Relaxed surfaces of Cu2ZnSnTe2Se2 (C2)

Miller indices refer to the conventional cell with roughly a = 8.3 Å, b = 11.8 Å, c = 5.9 Å, beta = 135.0°. A slab's termination, or an adsorbate's site, needn't be the most stable one. Unless it was free, the lattice is the bulk crystal's, which may come from another functional.

A (110) slab (6 Cu, 6 Se, 3 Sn, 6 Te and 3 Zn atoms), relaxed in r2SCAN+rVV10 with the first 10 atoms held:
24
Lattice="5.8949 0 0 2.9231 6.558 0 0 0 29.4424" pbc="T T F"
Cu 5.846 2.656 11.778
Se 7.263 4.515 12.402
Zn 5.822 6.369 13.208
Te 4.514 1.783 13.78
Sn 2.874 3.899 14.449
Se 4.38 5.909 15.176
Cu 5.822 1.098 15.856
Te 7.13 3.173 16.546
Cu 5.797 5.3 17.04
Se 4.291 0.601 17.664
Se 1.421 1.964 7.338
Te 7.518 5.769 8.283
Zn 6.191 3.602 8.613
Sn 2.96 1.232 9.163
Se 4.312 3.311 10.064
Cu 2.749 5.138 10.48
Te 1.301 0.519 11.286
Zn 2.882 2.459 18.426
Te 4.454 4.484 19.078
Sn 8.605 6.553 19.8
Se 1.362 2.046 20.372
Cu 6.251 4.234 20.784
Cu 2.865 0.687 21.386
Te 7.504 5.803 22.271

A (110) slab (12 Cu, 12 Se, 6 Sn, 12 Te and 6 Zn atoms), relaxed in r2SCAN+rVV10 with the first 22 atoms held:
48
Lattice="7.18 0 0 2.3801 10.7686 0 0 0 30.0663" pbc="T T F"
Te 5.785 4.427 11.908
Te 3.385 9.812 11.908
Cu 2.406 1.126 12.402
Cu 7.186 6.51 12.402
Se 4.681 0.588 13.026
Se 2.281 5.973 13.026
Zn 5.788 2.66 13.832
Zn 3.388 8.044 13.832
Te 1.066 1.987 14.404
Te 5.846 7.371 14.404
Sn 2.331 4.346 15.073
Sn 7.111 9.73 15.073
Se 4.78 3.789 15.8
Se 2.38 9.173 15.8
Cu 0.973 0.514 16.48
Cu 5.753 5.898 16.48
Te 3.401 0.164 17.17
Te 8.181 5.548 17.17
Cu 4.801 2.247 17.664
Cu 2.401 7.631 17.664
Se 7.076 1.709 18.288
Se 4.676 7.094 18.288
Se 7.192 4.949 7.889
Se 4.669 10.148 8.087
Te 5.703 1.098 8.692
Te 3.582 6.149 8.843
Zn 8.275 6.585 9.202
Cu 2.757 10.392 9.424
Zn 3.235 1.076 9.47
Sn 7.068 3.294 9.759
Sn 4.793 8.34 9.947
Se 2.304 2.839 10.705
Se 7.291 8.18 10.669
Cu 8.133 10.472 11.049
Cu 3.421 4.985 11.121
Zn 0.974 3.764 19.131
Zn 5.814 9.113 19.082
Te 3.482 3.152 19.662
Te 8.292 8.546 19.683
Sn 4.781 5.505 20.404
Sn 7.038 0.225 20.462
Se 4.781 10.397 20.925
Se 7.17 4.829 21.079
Cu 4 1.361 21.345
Cu 1.469 6.637 21.259
Cu 4.201 8.475 21.954
Te 6.02 1.156 22.747
Te 3.501 6.308 22.723

A (11-1) slab (6 Cu, 6 Se, 3 Sn, 6 Te and 3 Zn atoms), relaxed in r2SCAN+rVV10 with the first 10 atoms held:
24
Lattice="5.8893 0 0 -2.9203 6.5593 0 0 0 29.6531" pbc="T T F"
Te -1.561 5.992 11.981
Cu 2.92 3.899 12.406
Se 4.301 2.023 13.062
Cu 2.896 0.219 13.854
Te 1.512 4.805 14.34
Sn -0.049 2.654 15.079
Se 1.491 0.658 15.776
Zn 2.896 5.419 16.47
Te 4.279 3.343 17.247
Cu 2.871 1.25 17.672
Se -1.159 4.464 7.652
Cu 3.116 5.915 8.213
Te 4.372 0.957 8.965
Cu 3.188 3.35 8.988
Sn 0.008 5.288 9.817
Se 1.496 3.277 10.565
Zn -0.114 1.436 11.177
Se 1.352 5.948 18.309
Cu -0.077 4.174 19.122
Te 1.403 2.126 19.572
Sn 2.846 6.498 20.42
Se -1.396 4.639 21.054
Zn 3.362 2.534 21.2
Te 4.321 0.639 22.593

A (22-1) slab (8 Cu, 8 Se, 4 Sn, 8 Te and 4 Zn atoms), relaxed in r2SCAN+rVV10 with the first 16 atoms held:
32
Lattice="7.2 0 0 0.0046 8.2982 0 0 0 25.5238" pbc="T T F"
Te 5.006 4.199 10.545
Se 1.219 1.982 10.581
Se 1.193 6.307 10.622
Te 4.82 8.239 10.809
Cu 2.332 8.293 11.404
Sn 2.402 4.144 11.455
Zn 6.135 2.069 11.551
Cu 6.169 6.218 11.574
Te 2.573 0.047 13.95
Se 5.96 2.155 14.027
Se 5.991 6.128 13.986
Te 2.386 4.087 14.214
Cu 7.099 4.141 14.809
Sn 7.174 8.29 14.86
Cu 3.736 2.066 14.979
Zn 3.707 6.216 14.956
Te 0.158 0.022 7.051
Se 3.565 6.109 7.248
Se 3.508 2.13 7.258
Te 7.154 4.047 7.267
Cu 4.708 4.086 7.974
Sn 4.748 8.292 8.008
Cu 1.281 2.072 8.142
Zn 1.26 6.139 8.123
Se 3.683 2.188 17.388
Te 7.133 4.279 17.414
Se 3.678 6.323 17.397
Cu 4.681 0.112 17.639
Zn 1.344 2.202 17.637
Cu 1.388 6.263 17.645
Te 7.185 0.028 17.713
Sn 4.633 4.258 18.873

A (20-1) slab (6 Cu, 6 Se, 3 Sn, 6 Te and 3 Zn atoms), relaxed in r2SCAN+rVV10 with the first 8 atoms held:
24
Lattice="7.18 0 0 -2.3847 6.7724 0 0 0 24.9261" pbc="T T F"
Te 3.785 2.463 11.324
Cu -0.967 3.22 11.486
Zn 1.398 6.628 11.486
Te -1.06 5.76 11.648
Cu 7.165 0.001 13.578
Se 0.006 2.42 13.553
Sn 2.455 3.336 13.578
Se 2.505 5.95 13.603
Te 3.597 2.445 7.026
Te -1.017 5.842 7.089
Zn 5.742 3.38 7.93
Cu 3.484 0.147 7.98
Cu 2.55 3.284 9.177
Sn -2.303 6.741 9.349
Se 0.21 2.574 9.504
Se 2.455 5.729 9.454
Te -1.092 5.855 15.554
Cu 1.349 6.567 15.629
Zn -0.978 3.231 15.679
Te 3.694 2.357 15.868
Cu 1.977 3.638 17.234
Se 2.234 5.904 17.711
Se -0.033 2.552 17.781
Sn 4.753 6.654 17.954

A (021) slab (8 Cu, 8 Se, 4 Sn, 8 Te and 4 Zn atoms), relaxed in r2SCAN+rVV10 with the first 16 atoms held:
32
Lattice="7.18 0 0 -0.0046 8.3672 0 0 0 25.4534" pbc="T T F"
Cu 4.769 4.186 10.526
Sn 4.844 0.003 10.578
Zn 1.388 2.095 10.673
Cu 1.417 6.278 10.696
Se 2.495 4.212 11.349
Te 6.109 2.257 11.541
Te 6.17 6.116 11.452
Se 2.39 8.346 11.493
Cu 2.374 0.005 13.912
Sn 2.444 4.189 13.964
Cu 6.202 2.097 14.082
Zn 6.168 6.281 14.059
Se 0.099 0.031 14.736
Te 3.775 1.936 14.838
Se 7.175 4.165 14.88
Te 3.709 6.444 14.927
Sn 0.011 4.076 6.581
Zn 3.775 6.109 7.843
Cu 3.807 2.053 7.854
Cu 0.004 8.276 7.863
Se 4.86 8.297 7.935
Te 1.333 1.986 8.03
Se 4.947 4.069 8.11
Te 1.266 6.168 8.097
Cu 0.001 4.216 17.329
Sn 0.089 8.355 17.373
Zn 3.799 2.165 17.501
Cu 3.811 6.239 17.493
Se 4.936 4.239 18.006
Se 4.818 8.349 18.16
Te 1.298 2.252 18.407
Te 1.378 6.123 18.355

A (12-1) slab (10 Cu, 10 Se, 5 Sn, 10 Te and 5 Zn atoms), relaxed in r2SCAN+rVV10 with the first 8 atoms held:
40
Lattice="5.8893 0 0 0.0976 16.6235 0 0 0 22.8513" pbc="T T F"
Te 1.561 6.459 11.34
Se 1.429 10.447 11.324
Cu 5.938 12.434 11.296
Se 1.54 2.071 11.387
Sn 5.889 4.185 11.359
Zn 5.865 0.145 11.476
Cu 5.914 8.484 11.504
Te 1.457 14.554 11.556
Sn 5.832 8.236 6.892
Te 1.691 10.512 7.023
Te 1.488 2.136 7.07
Se 1.565 14.471 7.209
Se 1.642 6.226 7.271
Cu 0.673 16.542 7.75
Zn 0.378 4.281 7.823
Cu 0.442 12.5 7.907
Te 4.478 0.287 9.234
Cu 2.989 6.26 9.237
Cu 2.769 2.245 9.254
Se 4.287 4.199 9.285
Zn 2.91 10.411 9.298
Sn 3.053 14.548 9.269
Te 4.477 8.318 9.414
Se 4.509 12.379 9.361
Se 4.301 0.11 13.347
Cu 2.825 1.989 13.426
Se 4.451 8.254 13.394
Te 4.491 12.743 13.406
Sn 2.973 10.398 13.451
Cu 2.966 14.83 13.594
Te 4.322 4.111 13.689
Zn 2.831 6.337 13.689
Cu 0.337 8.382 14.89
Cu 0.549 4.299 15.077
Zn 0.575 12.718 15.082
Se 1.355 6.4 15.536
Te 1.59 2.114 15.638
Se 1.637 14.758 15.58
Sn 5.522 0.027 15.761
Te 1.52 10.414 15.806

A (001) slab (6 Cu, 6 Se, 3 Sn, 6 Te and 3 Zn atoms), relaxed in r2SCAN+rVV10 with the first 8 atoms held:
24
Lattice="7.2 0 0 -2.3381 6.8097 0 0 0 24.7956" pbc="T T F"
Cu 2.422 3.416 11.344
Te 4.91 4.01 11.289
Sn -2.274 6.769 11.344
Te 2.668 0.87 11.398
Se 1.314 4.24 13.33
Zn -0.97 3.27 13.418
Cu 1.493 6.652 13.418
Se 6.055 0.794 13.506
Te 2.624 0.691 6.961
Sn 2.464 3.57 7.035
Te 5.234 4.187 7.099
Cu -1.872 6.583 7.867
Se 6.088 0.89 9.221
Cu -0.883 3.344 9.239
Zn 1.388 6.699 9.17
Se 1.356 4.222 9.385
Te 2.414 0.586 15.435
Sn 2.544 3.332 15.451
Cu 7.053 0.097 15.616
Te 5.114 4.329 15.558
Cu -0.594 2.955 17.049
Zn 1.893 6.539 17.064
Se 1.379 4.186 17.552
Se 6.203 0.777 17.704

A (120) slab (10 Cu, 10 Se, 5 Sn, 10 Te and 5 Zn atoms), relaxed in r2SCAN+rVV10 with the first 8 atoms held:
40
Lattice="5.8949 0 0 -0.0975 16.6155 0 0 0 22.7954" pbc="T T F"
Cu 5.846 4.184 11.294
Se 1.368 6.145 11.297
Te 1.542 10.21 11.392
Sn 5.797 12.429 11.357
Se 1.408 14.566 11.41
Te 1.283 2.009 11.499
Zn 5.822 8.159 11.474
Cu 5.773 16.439 11.502
Sn 5.737 8.409 6.869
Te 1.653 6.174 7.069
Te 1.271 14.386 7.068
Se 1.482 2.118 7.236
Se 1.518 10.378 7.323
Cu 0.57 0.016 7.724
Zn 0.341 4.16 7.909
Cu 0.253 12.24 7.867
Cu 2.9 10.334 9.24
Se 4.238 12.359 9.241
Zn 2.649 14.353 9.228
Sn 2.992 2.026 9.317
Te 4.451 16.34 9.305
Se 4.346 4.269 9.399
Cu 2.788 6.185 9.35
Te 4.301 8.226 9.355
Se 4.275 16.467 13.333
Se 4.338 8.366 13.443
Cu 2.77 14.607 13.418
Te 4.487 3.943 13.467
Sn 2.834 6.195 13.498
Zn 2.883 1.781 13.587
Te 4.157 12.415 13.608
Cu 2.778 10.229 13.663
Cu 0.272 8.339 14.917
Cu 0.516 3.935 15.086
Zn 0.444 12.304 15.083
Se 1.528 1.909 15.571
Se 1.419 10.233 15.581
Te 1.584 14.516 15.682
Te 1.316 6.22 15.777
Sn 5.475 16.583 15.772

A (13-1) slab (8 Cu, 8 Se, 4 Sn, 8 Te and 4 Zn atoms), relaxed in r2SCAN+rVV10 with the first 12 atoms held:
32
Lattice="5.8893 0 0 -2.8715 10.6075 0 0 0 26.8787" pbc="T T F"
Se 1.429 9.427 11.162
Cu 2.92 0.773 11.524
Te 4.328 2.801 12.194
Zn 2.945 4.988 12.549
Se -1.38 6.895 12.84
Sn 2.969 8.973 13.226
Te 1.512 0.6 13.653
Cu -0.024 2.553 14.21
Se 1.38 4.513 14.418
Cu 0 6.467 14.78
Te 1.408 8.495 15.45
Zn 2.896 0.075 15.806
Te 0.874 9.727 7.382
Se 4.56 3.324 7.784
Cu 3.331 1.385 8.325
Te -1.125 8.036 8.556
Cu 3.2 4.727 8.909
Zn 2.869 9.759 9.135
Se 1.411 1.108 9.664
Sn 0.03 3.253 9.955
Te 1.508 5.609 10.413
Cu -0.18 7.651 10.86
Se 4.476 1.972 16.095
Sn 2.898 4.018 16.515
Te -1.479 6.342 16.894
Cu 2.874 8.352 17.578
Cu 0.243 1.605 17.737
Se -1.363 10.185 17.78
Zn 0.46 5.945 18.533
Te 1.449 3.559 18.85
Sn 1.13 10.206 18.953
Se 1.664 7.714 19.579

A (130) slab (8 Cu, 8 Se, 4 Sn, 8 Te and 4 Zn atoms), relaxed in r2SCAN+rVV10 with the first 12 atoms held:
32
Lattice="5.8949 0 0 2.8743 10.6005 0 0 0 26.8322" pbc="T T F"
Se 7.263 6.838 11.098
Cu 5.846 4.915 11.479
Te 1.283 2.823 12.107
Cu 5.871 0.679 12.538
Se 4.38 9.426 12.815
Sn 2.874 7.319 13.181
Te 4.514 5.151 13.651
Zn 2.899 3.155 14.133
Se 4.34 1.145 14.354
Cu 5.797 9.822 14.735
Te 7.13 7.73 15.362
Cu 5.822 5.587 15.793
Te 6.63 6.767 7.319
Se 1.444 2.314 7.876
Zn 6.176 4.425 8.316
Te 4.405 8.333 8.631
Cu 0.666 0.199 8.684
Cu 2.596 6.536 9.063
Se 4.185 4.684 9.665
Sn 2.996 2.402 9.951
Te 4.636 0.133 10.33
Zn 5.725 8.764 10.845
Se 1.372 3.65 16.001
Sn 5.728 1.592 16.55
Te 4.485 10.099 16.904
Zn 2.933 8.092 17.407
Se 4.219 5.984 17.584
Cu 2.995 3.96 17.686
Cu 6.409 10.337 18.523
Sn 6.624 5.796 18.719
Te 4.326 2.12 18.843
Se 7.301 8.302 19.262

A (31-2) slab (8 Cu, 8 Se, 4 Sn, 8 Te and 4 Zn atoms), relaxed in r2SCAN+rVV10 with the first 12 atoms held:
32
Lattice="7.18 0 0 0.0106 10.9833 0 0 0 24.4706" pbc="T T F"
Cu 6.213 5.367 10.409
Te 3.785 4.606 10.547
Cu 4.78 9.45 10.99
Se 2.505 8.698 11.326
Zn 3.783 2.257 11.691
Te 1.324 1.516 12.171
Sn 2.455 6.271 12.299
Se 0.006 5.415 12.625
Cu 1.428 10.089 12.989
Te 6.181 9.328 13.127
Cu 7.165 3.188 13.569
Se 4.89 2.436 13.906
Se 2.398 7.06 7.57
Sn 4.387 8.741 7.639
Te 1.244 10.929 7.733
Cu 3.517 0.067 8.602
Se 7.131 4.036 8.647
Cu 1.97 5.147 8.883
Zn 1.313 8.617 9.088
Sn 0.217 1.71 9.629
Te 6.112 7.741 9.585
Se 4.974 0.763 10.207
Zn 6.18 7.001 14.291
Te 3.699 6.078 14.813
Cu 3.137 3.572 14.933
Sn 4.926 10.98 14.897
Se 2.531 10.029 15.123
Cu 2.043 7.774 15.594
Te 0.964 3.141 16.039
Zn 1.042 0.652 16.123
Se 7.162 7.553 16.544
Te 6.414 10.011 17.194
